Relaxed point defects in BaGa4Se7 (Pmn21)

Each is one defect in a periodic cell, named by the atoms that it adds and removes. Nearby atoms may have rearranged, and its site needn't be the most stable one. Unless it was free, the lattice is the bulk crystal's, which may come from another functional.

One Se vacancy (Ba8Ga32Se55, charge +2), relaxed in r2SCAN+rVV10:
95
Lattice="0 -13.018 0 0 -6.509 12.432 -15.3865 0 0" pbc="T T T"
Se -7.692 -10.621 0
Se -13.678 -7.881 0.045
Se -1.709 -7.872 0.04
Ba -15.384 -4.263 0.024
Se -7.694 -4.142 0.035
Ga -12.899 -7.333 2.147
Ga -2.489 -7.326 2.143
Ga -13.568 -14.038 2.375
Ga -1.812 -14.034 2.376
Ga -11.548 -11.026 2.419
Ga -3.84 -11.023 2.417
Ga -11.525 -4.31 2.445
Ga -3.861 -4.306 2.443
Se -13.723 -11.723 3.025
Se -1.665 -11.718 3.026
Se -13.643 -5.323 3.031
Se -1.745 -5.318 3.035
Se -9.423 -11.828 3.071
Se -5.965 -11.823 3.069
Se -9.45 -5.237 3.069
Se -5.936 -5.231 3.066
Se -11.449 -1.988 3.133
Se -3.932 -1.984 3.132
Ba -7.694 -8.759 3.174
Se -11.253 -8.681 3.154
Se -4.131 -8.677 3.151
Se -15.385 -2.359 3.158
Ba -7.694 -2.182 3.186
Ga -9.544 -11.923 5.471
Ga -5.841 -11.921 5.469
Ga -9.551 -5.38 5.462
Ga -5.832 -5.375 5.459
Ga -11.522 -15.045 5.607
Ga -3.861 -15.042 5.606
Ga -11.495 -8.567 5.637
Ga -3.887 -8.562 5.633
Se -13.679 -7.795 6.083
Se -1.704 -7.79 6.082
Se -13.665 -14.239 6.231
Se -9.409 -14.186 6.207
Se -5.974 -14.183 6.205
Se -1.719 -14.234 6.23
Se -11.664 -10.937 6.222
Se -3.723 -10.933 6.221
Se -7.693 -10.614 6.218
Se -9.401 -7.648 6.197
Se -5.982 -7.642 6.193
Se -11.68 -4.402 6.194
Se -3.704 -4.399 6.193
Se -7.693 -4.089 6.215
Ba 0 -10.94 6.443
Ba 0.001 -4.242 6.37
Ga -13.549 -7.658 8.491
Ga -1.837 -7.658 8.49
Ga -11.54 -17.498 8.647
Ga -3.848 -17.497 8.646
Ga -13.53 -14.13 8.622
Ga -1.855 -14.13 8.621
Ga -11.555 -10.977 8.685
Ga -3.832 -10.975 8.684
Se -13.665 -5.379 9.201
Se -1.724 -5.38 9.201
Se -11.418 -15.141 9.322
Se -3.967 -15.14 9.323
Se -9.427 -11.793 9.295
Se -5.959 -11.794 9.293
Se 0 -8.919 9.329
Se -11.437 -8.603 9.296
Se -3.948 -8.601 9.294
Se -9.412 -5.291 9.257
Se -5.974 -5.292 9.255
Se 0.001 -15.402 9.443
Ba -7.694 -15.231 9.38
Se -13.644 -11.872 9.364
Se -1.744 -11.873 9.365
Ba -7.693 -8.741 9.379
Ga -9.515 -18.446 11.648
Ga -5.869 -18.445 11.645
Ga -9.55 -11.921 11.682
Ga -5.837 -11.918 11.68
Ga -11.504 -15.165 11.756
Ga -3.883 -15.163 11.757
Ga -11.508 -8.536 11.754
Ga -3.876 -8.531 11.752
Ba -0.001 -17.697 12.209
Se -11.65 -17.508 12.399
Se -3.734 -17.507 12.398
Se -9.457 -14.194 12.423
Se -5.929 -14.189 12.423
Se -11.663 -10.894 12.428
Se -3.725 -10.889 12.426
Se -13.656 -7.758 12.409
Se -1.729 -7.754 12.41
Se -9.398 -7.696 12.374
Se -5.986 -7.692 12.377

One Se vacancy (Ba8Ga32Se55, charge -2), loosely relaxed in r2SCAN+rVV10:
95
Lattice="0 -13.018 0 0 -6.509 12.432 -15.3865 0 0" pbc="T T T"
Ba -15.303 -4.293 0.039
Se -7.737 -4.094 0.043
Se -13.685 -1.177 0.044
Se -9.4 -1.125 0.034
Ba -15.342 -10.783 0.116
Se -11.688 -4.38 0.054
Ga -1.853 -14.131 2.349
Ga -1.813 -7.614 2.326
Ga -13.536 -14.092 2.428
Ga -11.5 -10.927 2.378
Ga -3.812 -10.944 2.431
Ga -13.421 -7.698 2.394
Ga -3.858 -4.435 2.432
Ga -11.589 -4.522 2.504
Se -9.378 -11.847 2.909
Se -1.701 -11.85 3.032
Se -5.938 -11.767 3.029
Se -1.743 -5.326 3.022
Se -15.372 -8.911 3.125
Se -3.929 -8.583 3.082
Se -13.682 -5.423 3.121
Se -9.464 -5.352 3.127
Se -6.001 -5.201 3.058
Se -0.004 -2.403 3.145
Se -11.442 -2.155 3.138
Se -3.974 -2.072 3.086
Se -13.563 -11.842 3.178
Ba -7.872 -8.75 3.236
Se -11.394 -8.696 3.18
Ba -7.85 -2.152 3.238
Ga -9.797 -11.559 5.28
Ga -5.838 -11.897 5.423
Ga -3.884 -15.065 5.547
Ga -3.805 -8.508 5.547
Ga -9.628 -5.585 5.525
Ga -5.895 -5.367 5.45
Ga -11.501 -15.022 5.597
Se -5.991 -14.183 6.136
Ga -11.177 -9.656 6.146
Se -5.934 -7.653 6.129
Se -13.661 -14.223 6.174
Se -1.756 -14.233 6.18
Se -9.53 -13.886 6.151
Se -3.7 -10.892 6.187
Se -7.67 -10.639 6.174
Se -13.267 -8.345 6.157
Se -1.644 -7.725 6.175
Se -11.671 -4.39 6.206
Se -3.749 -4.404 6.188
Se -7.808 -4.137 6.217
Ba -0.038 -10.839 6.346
Se -9.394 -7.836 6.274
Ba -0.016 -4.209 6.273
Ga -11.449 -10.792 8.371
Ga -13.435 -7.778 8.467
Ga -1.838 -14.113 8.582
Ga -13.511 -14.029 8.565
Ga -1.809 -7.583 8.57
Ga -11.606 -17.513 8.657
Ga -3.845 -17.442 8.651
Ga -3.815 -10.932 8.653
Se -13.719 -5.461 9.094
Se -13.571 -11.76 9.201
Se -5.984 -5.214 9.238
Se -15.344 -15.379 9.335
Se -11.447 -15.148 9.306
Ba -7.819 -15.124 9.344
Se -3.966 -15.078 9.298
Se -9.438 -11.838 9.317
Se -1.717 -11.841 9.291
Se -5.964 -11.716 9.255
Ba -7.844 -8.752 9.285
Se -3.939 -8.565 9.29
Se -1.737 -5.297 9.269
Se -9.443 -5.248 9.28
Se -15.379 -8.886 9.377
Se -11.377 -8.536 9.531
Ga -5.857 -18.391 11.628
Ga -9.549 -18.409 11.67
Ga -9.587 -11.895 11.671
Ga -5.882 -11.859 11.651
Ga -11.531 -15.074 11.77
Ga -3.88 -15.03 11.762
Ga -3.877 -8.525 11.753
Ga -11.535 -8.497 11.904
Se -11.705 -17.445 12.348
Se -5.99 -7.646 12.336
Se -3.74 -17.4 12.397
Se -7.697 -17.069 12.377
Se -1.726 -14.251 12.362
Se -13.646 -14.244 12.413
Se -9.449 -14.168 12.418
Se -5.983 -14.137 12.367
Se -3.758 -10.892 12.401
Se -1.73 -7.749 12.389

One Se vacancy (Ba8Ga32Se55, charge +1, atomic moments summing to 0.6 μB), loosely relaxed in r2SCAN+rVV10:
95
Lattice="0 -13.018 0 0 -6.509 12.432 -15.3865 0 0" pbc="T T T"
Se -7.692 -10.638 0.001
Se -13.666 -7.879 0.026
Se -7.685 -4.165 0.046
Se -1.659 -7.993 0.08
Se -3.714 -4.381 0.058
Ba -0.069 -4.28 0.104
Ga -2.96 -7.002 1.835
Ga -12.901 -7.323 2.132
Ga -13.564 -14.014 2.369
Ga -1.817 -14.017 2.395
Ga -11.546 -11.001 2.413
Ga -3.863 -10.997 2.445
Ga -11.523 -4.303 2.438
Ga -3.782 -4.291 2.537
Se -13.72 -11.697 3.019
Se -1.674 -11.705 3.036
Se -13.642 -5.313 3.024
Se -5.975 -11.892 3.081
Se -9.423 -11.806 3.07
Se -11.237 -8.655 3.137
Se -1.707 -5.326 3.079
Se -9.441 -5.212 3.065
Se -5.919 -5.178 3.093
Se -11.44 -1.975 3.12
Ba -7.597 -8.779 3.203
Se -4.177 -8.706 3.175
Se -15.372 -2.339 3.152
Ba -7.653 -2.175 3.194
Se -3.941 -1.944 3.152
Ga -9.543 -11.907 5.469
Ga -5.838 -11.928 5.478
Ga -9.54 -5.372 5.457
Ga -5.836 -5.366 5.472
Ga -11.515 -15.044 5.59
Ga -3.85 -15.033 5.613
Ga -3.891 -8.58 5.59
Ga -11.495 -8.548 5.617
Se -13.682 -7.793 6.082
Se -1.711 -7.805 6.089
Se -13.659 -14.239 6.2
Se -9.406 -14.174 6.195
Se -5.963 -14.184 6.242
Se -1.708 -14.228 6.235
Se -11.666 -10.923 6.201
Se -3.725 -10.946 6.242
Se -7.685 -10.611 6.228
Se -9.396 -7.644 6.186
Se -5.957 -7.621 6.24
Se -11.672 -4.403 6.186
Se -3.698 -4.397 6.194
Se -7.697 -4.078 6.24
Ba -0.034 -4.268 6.314
Ba -0.039 -10.939 6.441
Ga -13.551 -7.666 8.493
Ga -1.845 -7.681 8.486
Ga -11.545 -17.502 8.641
Ga -3.838 -17.508 8.64
Ga -13.524 -14.141 8.589
Ga -1.842 -14.142 8.631
Ga -11.558 -10.977 8.666
Ga -3.828 -10.991 8.698
Se -13.667 -5.386 9.198
Se -1.723 -5.402 9.203
Se -3.962 -15.158 9.301
Se -11.409 -15.144 9.306
Se -13.642 -11.885 9.342
Se -9.431 -11.791 9.29
Se -5.951 -11.81 9.323
Se -15.385 -8.929 9.336
Se -11.433 -8.608 9.288
Se -3.954 -8.618 9.302
Se -9.416 -5.296 9.258
Se -5.963 -5.307 9.267
Se -15.366 -15.431 9.404
Ba -7.656 -15.252 9.399
Se -1.741 -11.885 9.381
Ba -7.663 -8.762 9.39
Ga -9.52 -18.458 11.65
Ga -5.857 -18.457 11.659
Ga -11.495 -15.168 11.742
Ga -3.803 -15.18 11.728
Ga -9.546 -11.927 11.68
Ga -5.808 -11.937 11.712
Ga -11.519 -8.545 11.748
Ga -3.871 -8.559 11.761
Ba -0.076 -17.652 12.236
Se -11.651 -17.509 12.392
Se -3.741 -17.525 12.415
Se -9.44 -14.204 12.405
Se -5.88 -14.222 12.406
Se -11.664 -10.905 12.421
Se -13.66 -7.755 12.404
Se -9.399 -7.713 12.367
Se -5.99 -7.709 12.372
Se -1.733 -7.748 12.426

One Se vacancy (Ba8Ga32Se55, charge -1, atomic moments summing to 0.6 μB), relaxed in r2SCAN+rVV10:
95
Lattice="0 -13.018 0 0 -6.509 12.432 -15.3865 0 0" pbc="T T T"
Se -13.627 -7.742 0.041
Se -11.705 -4.409 0.013
Se -7.741 -4.107 0.005
Se -9.413 -1.146 0.01
Ba -15.358 -10.782 0.109
Ba -15.358 -4.277 0.089
Ga -1.827 -7.611 2.344
Ga -13.525 -14.117 2.385
Ga -1.858 -14.13 2.355
Ga -11.512 -10.969 2.391
Ga -3.818 -10.947 2.442
Ga -3.856 -4.437 2.44
Ga -13.437 -7.699 2.462
Ga -11.578 -4.519 2.474
Se -1.709 -11.851 3.046
Se -9.398 -11.826 3.016
Se -1.744 -5.329 3.046
Se -13.589 -11.863 3.139
Se -5.945 -11.767 3.054
Se -0.001 -8.918 3.149
Se -3.945 -8.586 3.092
Se -13.666 -5.413 3.132
Se -9.452 -5.347 3.092
Se -6.001 -5.207 3.061
Se 0 -2.41 3.124
Se -11.418 -2.15 3.099
Se -3.977 -2.076 3.094
Se -11.372 -8.734 3.249
Ba -7.784 -8.73 3.223
Ba -7.816 -2.15 3.211
Ga -5.841 -11.903 5.447
Ga -9.75 -11.582 5.408
Ga -9.625 -5.532 5.488
Ga -5.892 -5.351 5.454
Ga -3.888 -15.06 5.554
Ga -11.514 -15.042 5.555
Ga -3.812 -8.502 5.554
Ga -11.203 -9.431 5.896
Se -13.675 -14.27 6.132
Se -5.932 -7.635 6.148
Se -5.999 -14.182 6.154
Se -1.758 -14.235 6.185
Se -9.556 -13.906 6.198
Se -3.716 -10.883 6.203
Se -7.66 -10.601 6.208
Se -13.339 -8.287 6.19
Se -9.381 -7.78 6.248
Se -1.658 -7.714 6.187
Se -11.678 -4.397 6.197
Se -3.752 -4.396 6.198
Se -7.806 -4.114 6.208
Ba -0.104 -10.841 6.295
Ba -0.04 -4.228 6.283
Ga -11.441 -10.812 8.331
Ga -13.501 -14.059 8.512
Ga -13.473 -7.745 8.511
Ga -1.84 -14.116 8.586
Ga -1.821 -7.581 8.582
Ga -11.59 -17.503 8.65
Ga -3.846 -17.445 8.661
Ga -3.808 -10.937 8.67
Se -13.554 -11.754 9.065
Se -13.709 -5.431 9.124
Se -11.443 -15.14 9.31
Se -3.966 -15.085 9.311
Se -9.421 -11.79 9.256
Se -1.708 -11.845 9.294
Se -5.948 -11.744 9.265
Ba -7.749 -8.722 9.315
Se -3.948 -8.571 9.302
Se -9.438 -5.253 9.285
Se -1.736 -5.296 9.281
Se -5.981 -5.23 9.265
Se -15.334 -15.357 9.353
Ba -7.778 -15.172 9.358
Se -0.006 -8.892 9.388
Se -11.365 -8.552 9.428
Ga -9.601 -11.895 11.63
Ga -9.551 -18.42 11.675
Ga -5.858 -18.4 11.658
Ga -5.873 -11.884 11.658
Ga -11.531 -15.076 11.77
Ga -3.875 -15.045 11.773
Ga -11.525 -8.546 11.837
Ga -3.879 -8.535 11.763
Se -11.69 -17.446 12.373
Se -3.737 -17.413 12.411
Se -7.707 -17.1 12.426
Se -1.727 -14.254 12.383
Se -9.442 -14.164 12.382
Se -5.982 -14.159 12.379
Se -3.752 -10.901 12.411
Se -13.666 -7.715 12.43
Se -5.99 -7.657 12.364
Se -1.74 -7.741 12.397

One Ba vacancy (Ba7Ga32Se56, charge -2), relaxed in r2SCAN+rVV10:
95
Lattice="0 -13.018 0 0 -6.509 12.432 -15.3865 0 0" pbc="T T T"
Se -7.692 -10.628 0.008
Se -7.692 -4.126 -0.001
Ba -0.002 -4.28 0.101
Ga -13.551 -14.089 2.328
Ga -1.834 -14.09 2.327
Ga -13.559 -7.63 2.323
Ga -1.826 -7.63 2.322
Ga -11.595 -10.975 2.434
Ga -3.794 -10.976 2.433
Ga -11.57 -4.459 2.446
Ga -3.816 -4.461 2.444
Se -9.43 -11.771 3.042
Se -5.958 -11.773 3.041
Se -9.422 -5.277 3.043
Se -5.963 -5.278 3.041
Ba -7.692 -8.733 3.12
Se -11.423 -8.612 3.088
Se -3.96 -8.612 3.087
Se -1.737 -5.353 3.101
Se -13.65 -5.35 3.097
Se 0.001 -2.394 3.113
Ba -7.69 -2.198 3.134
Se -11.419 -2.101 3.086
Se -3.965 -2.103 3.085
Se -13.629 -11.879 3.16
Se -1.764 -11.884 3.168
Se 0.001 -8.845 3.209
Ga -9.544 -11.913 5.427
Ga -5.838 -11.911 5.425
Ga -9.543 -5.405 5.432
Ga -5.839 -5.404 5.43
Ga -11.515 -15.072 5.537
Ga -3.865 -15.069 5.536
Ga -11.518 -8.568 5.541
Ga -3.863 -8.564 5.54
Se -13.646 -14.272 6.168
Se -1.735 -14.27 6.169
Se -9.409 -14.184 6.154
Se -5.971 -14.18 6.155
Se -11.64 -10.926 6.209
Se -3.742 -10.923 6.207
Se -7.692 -10.627 6.213
Se -13.642 -7.768 6.181
Se -1.739 -7.765 6.18
Se -9.409 -7.677 6.15
Se -5.971 -7.673 6.152
Se -11.641 -4.412 6.195
Se -3.742 -4.41 6.193
Se -7.692 -4.119 6.216
Ba -15.385 -10.796 6.251
Ba -15.385 -4.278 6.339
Ga -13.554 -14.137 8.561
Ga -1.827 -14.139 8.562
Ga -13.524 -7.59 8.571
Ga -1.859 -7.59 8.57
Ga -11.575 -17.477 8.664
Ga -3.811 -17.477 8.662
Ga -11.554 -10.96 8.667
Ga -3.831 -10.959 8.665
Se -13.665 -11.846 9.242
Se -1.721 -11.848 9.243
Se -11.431 -15.117 9.322
Se -3.951 -15.116 9.32
Se -9.42 -11.789 9.279
Se -5.964 -11.788 9.278
Se -15.385 -8.892 9.33
Se -11.412 -8.612 9.331
Se -3.971 -8.61 9.327
Se -13.663 -5.336 9.283
Se -9.432 -5.263 9.287
Se -5.954 -5.262 9.286
Se -1.723 -5.337 9.283
Se -15.382 -15.396 9.387
Ba -7.693 -15.251 9.402
Ba -7.692 -8.708 9.406
Ga -9.587 -18.387 11.689
Ga -5.798 -18.386 11.687
Ga -9.545 -11.944 11.674
Ga -5.838 -11.941 11.672
Ga -11.575 -15.081 11.795
Ga -3.809 -15.081 11.793
Ga -11.516 -8.569 11.804
Ga -3.867 -8.566 11.8
Se -11.713 -17.456 12.411
Se -3.671 -17.456 12.41
Se -9.417 -14.223 12.359
Se -5.966 -14.219 12.356
Se -13.639 -14.141 12.383
Se -1.746 -14.14 12.382
Se -11.639 -10.935 12.416
Se -3.744 -10.932 12.414
Se -13.637 -7.756 12.377
Se -1.748 -7.751 12.376
Se -9.403 -7.661 12.373
Se -5.981 -7.659 12.372

One Ba vacancy (Ba7Ga32Se56, charge -1, atomic moments summing to 0.6 μB), loosely relaxed in r2SCAN+rVV10:
95
Lattice="0 -13.018 0 0 -6.509 12.432 -15.3865 0 0" pbc="T T T"
Se -7.693 -10.63 0.01
Se -7.69 -4.13 0.002
Ba 0.001 -4.264 0.06
Ga -13.552 -14.076 2.306
Ga -1.83 -14.076 2.306
Ga -13.511 -7.615 2.306
Ga -1.872 -7.615 2.303
Ga -11.573 -10.975 2.428
Ga -3.815 -10.972 2.427
Ga -11.573 -4.456 2.443
Ga -3.811 -4.458 2.441
Se -9.428 -5.267 3.045
Se -5.955 -5.267 3.044
Se -9.422 -11.775 3.053
Se -5.965 -11.771 3.051
Ba -7.695 -8.726 3.121
Se -11.414 -8.615 3.093
Se -3.97 -8.612 3.09
Se -13.67 -5.35 3.091
Se -1.713 -5.35 3.089
Se 0.002 -2.369 3.115
Ba -7.692 -2.197 3.13
Se -11.439 -2.096 3.085
Se -3.943 -2.096 3.083
Se -13.612 -11.862 3.197
Se -1.777 -11.862 3.201
Se 0 -8.859 3.21
Ga -9.545 -11.912 5.441
Ga -5.84 -11.909 5.438
Ga -9.546 -5.397 5.436
Ga -5.837 -5.396 5.434
Ga -11.517 -15.071 5.541
Ga -3.864 -15.07 5.539
Ga -11.512 -8.573 5.55
Ga -3.871 -8.571 5.547
Se -13.65 -7.766 6.15
Se -1.733 -7.764 6.148
Se -13.648 -14.26 6.179
Se -1.735 -14.258 6.177
Se -9.411 -14.185 6.154
Se -5.97 -14.182 6.151
Se -11.65 -10.927 6.214
Se -3.735 -10.925 6.211
Se -7.693 -10.622 6.22
Se -9.411 -7.67 6.154
Se -5.971 -7.667 6.154
Se -11.653 -4.411 6.189
Se -3.731 -4.411 6.188
Se -7.692 -4.115 6.216
Ba -15.384 -4.284 6.325
Ba -15.383 -10.844 6.356
Ga -13.548 -14.141 8.575
Ga -1.833 -14.142 8.573
Ga -13.525 -7.598 8.555
Ga -1.859 -7.598 8.552
Ga -11.571 -17.482 8.656
Ga -3.814 -17.485 8.655
Ga -11.55 -10.958 8.671
Ga -3.834 -10.958 8.668
Se -11.428 -15.123 9.322
Se -3.955 -15.123 9.316
Se -13.656 -11.853 9.271
Se -1.728 -11.855 9.269
Se -9.42 -11.786 9.284
Se -5.962 -11.786 9.284
Se 0.002 -8.898 9.316
Se -11.416 -8.606 9.321
Se -3.968 -8.606 9.318
Se -13.667 -5.343 9.261
Se -9.432 -5.266 9.288
Se -5.953 -5.267 9.288
Se -1.719 -5.346 9.262
Se -15.384 -15.402 9.395
Ba -7.693 -15.254 9.402
Ba -7.692 -8.709 9.404
Ga -9.583 -18.395 11.689
Ga -5.801 -18.392 11.689
Ga -9.55 -11.939 11.679
Ga -5.831 -11.938 11.678
Ga -11.562 -15.103 11.79
Ga -3.82 -15.1 11.783
Ga -11.519 -8.567 11.796
Ga -3.865 -8.564 11.794
Se -11.72 -17.47 12.412
Se -3.664 -17.467 12.412
Se -13.642 -14.165 12.381
Se -9.421 -14.22 12.365
Se -5.962 -14.218 12.362
Se -1.745 -14.159 12.377
Se -11.655 -10.935 12.415
Se -3.727 -10.931 12.414
Se -13.64 -7.734 12.362
Se -9.406 -7.669 12.372
Se -5.977 -7.665 12.373
Se -1.745 -7.728 12.362

One Ga vacancy (Ba8Ga31Se56, charge -3), relaxed in r2SCAN+rVV10:
95
Lattice="0 -13.018 0 0 -6.509 12.432 -15.3865 0 0" pbc="T T T"
Se -11.657 -4.387 0.029
Se -13.662 -1.231 0.034
Ba -15.327 -4.279 0.106
Se -11.599 -10.875 0.189
Ba -15.008 -10.811 0.271
Ga -1.825 -7.633 2.338
Ga -1.822 -14.114 2.361
Ga -13.371 -7.624 2.396
Ga -3.833 -4.424 2.435
Ga -13.59 -13.992 2.468
Ga -3.815 -10.982 2.454
Ga -11.57 -4.424 2.504
Se -1.665 -11.815 2.989
Se -5.975 -11.747 3.033
Se -1.736 -5.344 3.035
Se -5.972 -5.205 3.023
Se -9.376 -12.009 3.096
Se -13.63 -11.811 3.122
Ba -8.065 -8.975 3.122
Se -15.329 -8.849 3.127
Se -11.446 -8.786 3.133
Se -3.951 -8.591 3.057
Se -13.665 -5.344 3.081
Se -9.428 -5.253 3.074
Se -0.01 -2.449 3.108
Se -11.441 -2.08 3.131
Se -3.965 -2.051 3.078
Ba -7.85 -2.019 3.225
Ga -9.528 -11.98 5.382
Ga -5.885 -11.867 5.425
Ga -5.866 -5.403 5.402
Ga -3.888 -15.056 5.535
Ga -11.537 -8.536 5.476
Ga -3.871 -8.549 5.507
Ga -9.548 -5.406 5.46
Ga -11.512 -15.078 5.574
Ba -15.2 -10.928 5.981
Se -1.721 -7.791 6.142
Se -5.988 -7.68 6.102
Se -13.663 -14.291 6.194
Se -1.74 -14.272 6.15
Se -5.982 -14.152 6.159
Se -11.63 -10.912 6.218
Se -3.747 -10.922 6.158
Se -13.662 -7.735 6.201
Se -9.445 -7.657 6.215
Se -11.673 -4.421 6.217
Se -3.752 -4.406 6.175
Se -7.693 -4.104 6.221
Se -9.468 -14.196 6.339
Se -7.73 -10.637 6.278
Ba -15.364 -4.324 6.253
Ga -1.841 -14.118 8.545
Ga -1.838 -7.634 8.528
Ga -3.823 -17.485 8.64
Ga -13.537 -14.12 8.582
Ga -11.567 -10.952 8.636
Ga -3.822 -10.969 8.62
Ga -13.535 -7.611 8.579
Ga -11.567 -17.467 8.684
Se -1.715 -11.844 9.23
Se -1.721 -5.358 9.239
Se -11.437 -15.119 9.336
Se -3.947 -15.125 9.296
Se -13.669 -11.846 9.274
Se -9.443 -11.764 9.305
Se -5.956 -11.766 9.268
Se -3.958 -8.61 9.29
Se -13.67 -5.339 9.298
Se -9.436 -5.27 9.284
Se -5.965 -5.259 9.262
Se -0.005 -15.408 9.355
Ba -7.739 -15.232 9.396
Se 0.001 -8.886 9.372
Ba -7.746 -8.712 9.367
Se -11.44 -8.606 9.357
Ga -9.665 -18.368 11.688
Ga -5.842 -18.4 11.664
Ga -9.558 -11.905 11.688
Ga -5.843 -11.917 11.663
Ga -11.505 -15.175 11.811
Ga -3.829 -15.084 11.769
Ga -3.861 -8.559 11.759
Ga -11.534 -8.531 11.825
Se -9.407 -7.652 12.343
Se -5.974 -7.671 12.347
Se -3.722 -17.448 12.395
Se -7.715 -17.142 12.408
Se -1.686 -14.294 12.378
Se -13.576 -14.174 12.424
Se -9.402 -14.174 12.362
Se -5.946 -14.194 12.359
Se -3.726 -10.924 12.399
Se -7.689 -10.612 12.43
Se -1.73 -7.761 12.388

One Ga vacancy (Ba8Ga31Se56, charge -2, atomic moments summing to 0.6 μB), relaxed in r2SCAN+rVV10:
95
Lattice="0 -13.018 0 0 -6.509 12.432 -15.3865 0 0" pbc="T T T"
Se -11.654 -4.387 0.027
Se -7.69 -4.102 0.003
Ba -15.092 -10.739 0.118
Ba -15.321 -4.295 0.09
Se -11.621 -10.895 0.172
Ga -1.832 -7.6 2.322
Ga -1.81 -14.129 2.354
Ga -13.544 -14.046 2.41
Ga -3.795 -10.949 2.44
Ga -13.387 -7.65 2.398
Ga -3.826 -4.417 2.43
Ga -11.574 -4.417 2.494
Se -1.636 -11.835 3.029
Se -5.966 -11.749 3.035
Se -1.725 -5.319 3.038
Se -5.964 -5.205 3.024
Se -9.283 -11.999 3.097
Se -13.801 -11.819 3.065
Se -11.519 -8.935 3.127
Ba -8.043 -8.898 3.124
Se -15.364 -8.841 3.129
Se -3.951 -8.575 3.052
Se -13.647 -5.365 3.1
Se -9.447 -5.268 3.077
Se -15.365 -2.439 3.112
Se -11.418 -2.057 3.144
Se -3.953 -2.047 3.079
Ba -7.792 -2.081 3.211
Ga -9.503 -11.974 5.408
Ga -5.874 -11.879 5.431
Ga -5.857 -5.402 5.405
Ga -3.88 -15.063 5.539
Ga -11.553 -8.568 5.47
Ga -3.881 -8.548 5.506
Ga -9.564 -5.411 5.468
Ga -11.513 -15.076 5.602
Se -1.732 -14.276 6.149
Se -1.738 -7.768 6.142
Se -5.999 -7.678 6.099
Se -13.661 -14.272 6.194
Se -5.981 -14.164 6.152
Se -11.628 -10.944 6.211
Se -3.74 -10.918 6.158
Ba -15.275 -10.826 6.164
Se -13.663 -7.739 6.197
Se -9.462 -7.675 6.189
Se -11.682 -4.421 6.226
Se -3.742 -4.413 6.177
Se -7.7 -4.119 6.218
Se -9.45 -14.202 6.32
Se -7.71 -10.63 6.284
Ba -15.358 -4.32 6.271
Ga -1.852 -14.121 8.539
Ga -1.848 -7.621 8.53
Ga -3.828 -17.475 8.64
Ga -13.527 -14.12 8.585
Ga -11.558 -10.971 8.64
Ga -3.828 -10.961 8.621
Ga -13.532 -7.615 8.577
Ga -11.564 -17.462 8.696
Se -1.718 -11.844 9.225
Se -1.724 -5.349 9.245
Se -0.005 -15.404 9.346
Se -11.428 -15.114 9.346
Se -3.958 -15.115 9.296
Se -13.668 -11.845 9.279
Se -9.435 -11.779 9.307
Se -5.958 -11.769 9.267
Se -11.435 -8.617 9.345
Se -3.961 -8.602 9.29
Se -13.671 -5.343 9.29
Se -9.437 -5.272 9.29
Se -5.962 -5.258 9.271
Ba -7.739 -15.235 9.408
Se -0.005 -8.897 9.354
Ba -7.738 -8.71 9.381
Ga -9.658 -18.372 11.695
Ga -5.84 -18.401 11.673
Ga -9.554 -11.913 11.694
Ga -5.839 -11.911 11.662
Ga -11.509 -15.178 11.824
Ga -3.835 -15.077 11.764
Ga -3.855 -8.559 11.759
Ga -11.514 -8.537 11.812
Se -3.706 -17.442 12.395
Se -7.713 -17.138 12.421
Se -1.696 -14.261 12.363
Se -13.577 -14.168 12.428
Se -9.409 -14.18 12.386
Se -5.949 -14.187 12.361
Se -3.718 -10.921 12.398
Se -1.72 -7.754 12.387
Se -13.649 -7.735 12.43
Se -9.4 -7.653 12.359
Se -5.962 -7.668 12.364
